Relaxed structures: Pt3Sn(111) on ZrO2(210) (polar orthorhombic hafnia structure)

The metal film is strained to fit the substrate, and the learned potential PET-MAD placed it. DFT then relaxed the substrate's upper half and the film's two nearest planes, with the rest of the film rigid.

The strained film alone (48 Pt and 16 Sn atoms), relaxed in r2SCAN+rVV10:
64
Lattice="0 10.1686 0 -11.4129 0 0 0 0 28.8601" pbc="T T F"
Sn -8.579 3.504 16.329
Sn -2.865 3.499 16.317
Sn -5.74 8.595 16.312
Sn -0.027 8.592 16.334
Pt -10.105 0.87 16.521
Pt -4.403 0.863 16.51
Pt -1.522 1.035 16.506
Pt -7.229 1.058 16.511
Pt -11.362 3.458 16.524
Pt -5.627 3.471 16.515
Pt -7.273 5.974 16.518
Pt -1.563 5.961 16.521
Pt -10.083 6.124 16.526
Pt -4.391 6.137 16.52
Pt -8.504 8.557 16.519
Pt -2.793 8.569 16.518
Sn -5.779 1.844 18.695
Sn -0.068 1.842 18.69
Pt -8.67 1.857 18.737
Pt -2.965 1.859 18.733
Pt -7.165 4.337 18.73
Pt -1.468 4.337 18.735
Pt -10.014 4.417 18.734
Pt -4.306 4.425 18.737
Sn -8.63 6.924 18.703
Pt -5.823 6.945 18.735
Sn -2.923 6.93 18.699
Pt -0.117 6.94 18.737
Pt -10.025 9.421 18.734
Pt -4.322 9.427 18.734
Pt -7.16 9.514 18.738
Pt -1.456 9.512 18.739
Sn -8.616 0.189 20.984
Pt -5.762 0.189 20.984
Sn -2.909 0.189 20.984
Pt -0.056 0.189 20.984
Pt -10.042 2.731 20.984
Pt -7.189 2.731 20.984
Pt -4.336 2.731 20.984
Pt -1.482 2.731 20.984
Pt -8.616 5.273 20.984
Sn -5.762 5.273 20.984
Pt -2.909 5.273 20.984
Sn -0.056 5.273 20.984
Pt -10.042 7.815 20.984
Pt -7.189 7.815 20.984
Pt -4.336 7.815 20.984
Pt -1.483 7.815 20.984
Pt -10.042 1.036 23.299
Pt -7.189 1.036 23.299
Pt -4.336 1.036 23.299
Pt -1.483 1.036 23.299
Sn -8.616 3.578 23.299
Pt -5.762 3.578 23.299
Sn -2.909 3.578 23.299
Pt -0.056 3.578 23.299
Pt -10.042 6.12 23.299
Pt -7.189 6.12 23.299
Pt -4.336 6.12 23.299
Pt -1.482 6.12 23.299
Pt -8.616 8.662 23.299
Sn -5.762 8.662 23.299
Pt -2.909 8.662 23.299
Sn -0.056 8.662 23.299

The substrate's slab alone (64 O and 32 Zr atoms), relaxed in r2SCAN+rVV10:
96
Lattice="0 10.1686 0 -11.4129 0 0 0 0 28.8601" pbc="T T F"
O -1.14 0.905 5.537
O -6.975 1.186 5.5
O -1.14 5.989 5.537
O -6.975 6.27 5.5
Zr -5.427 0.148 6.143
Zr -5.427 5.232 6.143
O -3.834 1.357 6.306
Zr -11.19 2.089 6.309
O -3.834 6.441 6.306
Zr -11.19 7.173 6.309
O -9.582 0.937 6.485
O -3.708 3.948 6.546
O -9.582 6.022 6.485
O -3.708 9.032 6.546
O -9.53 3.463 6.622
O -9.53 8.547 6.622
Zr -7.883 2.297 6.917
O -6.193 3.498 6.89
Zr -7.883 7.381 6.917
O -6.193 8.583 6.89
Zr -2.205 0.109 7.046
Zr -2.205 5.194 7.046
O -0.918 3.475 7.254
O -0.918 8.559 7.254
O -5.745 0.954 7.963
O -0.275 0.999 8.043
Zr -4.341 2.63 7.973
O -5.745 6.038 7.963
O -0.275 6.083 8.043
Zr -4.341 7.714 7.973
Zr -9.827 4.919 8.219
Zr -9.827 10.003 8.219
O -8.247 1.211 8.626
O -8.247 6.295 8.626
O -2.832 1.285 8.72
O -2.832 6.369 8.72
O -8.144 3.771 8.846
O -8.144 8.855 8.846
O -2.765 3.809 9.026
O -2.765 8.893 9.026
Zr -1.084 2.549 9.271
O -10.61 3.28 9.332
Zr -1.084 7.633 9.271
O -10.61 8.365 9.332
Zr -6.64 0.007 9.559
O -5.507 3.253 9.575
Zr -6.64 5.091 9.559
O -5.507 8.337 9.575
O -10.098 0.754 10.287
Zr -8.906 2.48 10.34
O -10.098 5.838 10.287
Zr -8.906 7.564 10.34
Zr -2.984 0.078 10.595
O -4.902 0.753 10.562
Zr -2.984 5.163 10.595
O -4.902 5.837 10.562
O -1.333 1.314 10.899
O -1.333 6.398 10.899
O -7.379 1.206 11.067
O -7.379 6.29 11.067
O -1.276 3.873 11.183
O -1.276 8.958 11.183
O -7.277 3.732 11.284
O -7.277 8.816 11.284
Zr -5.676 2.395 11.679
Zr -5.676 7.479 11.679
O -3.824 3.589 11.843
O -3.824 8.673 11.843
O -9.779 3.515 11.924
O -9.779 8.6 11.924
Zr -11.181 0.106 11.955
Zr -11.181 5.191 11.955
O -3.202 0.995 12.627
O -3.202 6.079 12.627
Zr -1.909 2.693 12.857
Zr -1.909 7.777 12.857
O -9.332 0.975 12.969
Zr -7.628 4.842 12.971
O -9.332 6.059 12.969
Zr -7.628 9.926 12.971
O -5.994 0.941 13.276
O -5.994 6.026 13.276
O -0.407 1.435 13.368
O -5.928 3.501 13.414
O -0.407 6.52 13.368
O -5.928 8.585 13.414
O -0.264 3.927 13.601
Zr -4.329 4.671 13.564
O -0.264 9.012 13.601
Zr -4.329 9.755 13.564
Zr -10.09 2.708 13.743
Zr -10.09 7.792 13.743
O -2.96 3.502 14.357
O -8.55 3.749 14.394
O -2.96 8.586 14.357
O -8.55 8.834 14.394

The strained film alone (48 Pt and 16 Sn atoms), relaxed in r2SCAN+rVV10:
64
Lattice="0 10.1686 0 -11.4129 0 0 0 0 28.8601" pbc="T T F"
Sn -7.678 4.683 16.268
Sn -1.972 4.683 16.268
Sn -10.531 9.767 16.268
Sn -4.825 9.767 16.268
Pt -10.535 4.663 16.449
Pt -4.829 4.663 16.449
Pt -7.682 9.748 16.449
Pt -1.975 9.748 16.449
Pt -6.234 2.143 16.457
Pt -0.527 2.143 16.457
Pt -9.116 2.15 16.458
Pt -3.409 2.15 16.458
Pt -9.087 7.227 16.457
Pt -6.262 7.235 16.458
Pt -3.381 7.227 16.457
Pt -0.556 7.235 16.458
Sn -10.53 3.015 18.636
Sn -4.824 3.015 18.636
Sn -7.677 8.099 18.636
Sn -1.971 8.099 18.636
Pt -9.11 0.466 18.672
Pt -6.246 0.462 18.671
Pt -3.404 0.466 18.672
Pt -0.54 0.462 18.671
Pt -7.675 3.024 18.677
Pt -1.969 3.024 18.677
Pt -9.099 5.546 18.671
Pt -6.257 5.55 18.672
Pt -3.393 5.546 18.671
Pt -0.551 5.55 18.672
Pt -10.528 8.108 18.677
Pt -4.822 8.108 18.677
Pt -10.53 1.353 20.92
Sn -7.677 1.353 20.92
Pt -4.824 1.353 20.92
Sn -1.971 1.353 20.92
Pt -9.104 3.895 20.92
Pt -6.251 3.895 20.92
Pt -3.398 3.895 20.92
Pt -0.544 3.895 20.92
Sn -10.53 6.437 20.92
Pt -7.677 6.437 20.92
Sn -4.824 6.437 20.92
Pt -1.971 6.437 20.92
Pt -9.104 8.979 20.92
Pt -6.251 8.979 20.92
Pt -3.397 8.979 20.92
Pt -0.544 8.979 20.92
Pt -9.104 2.2 23.235
Pt -6.251 2.2 23.235
Pt -3.397 2.2 23.235
Pt -0.544 2.2 23.235
Pt -10.53 4.742 23.235
Sn -7.677 4.742 23.235
Pt -4.824 4.742 23.235
Sn -1.971 4.742 23.235
Pt -9.104 7.285 23.235
Pt -6.251 7.285 23.235
Pt -3.397 7.285 23.235
Pt -0.544 7.285 23.235
Sn -10.53 9.827 23.235
Pt -7.677 9.827 23.235
Sn -4.824 9.827 23.235
Pt -1.971 9.827 23.235
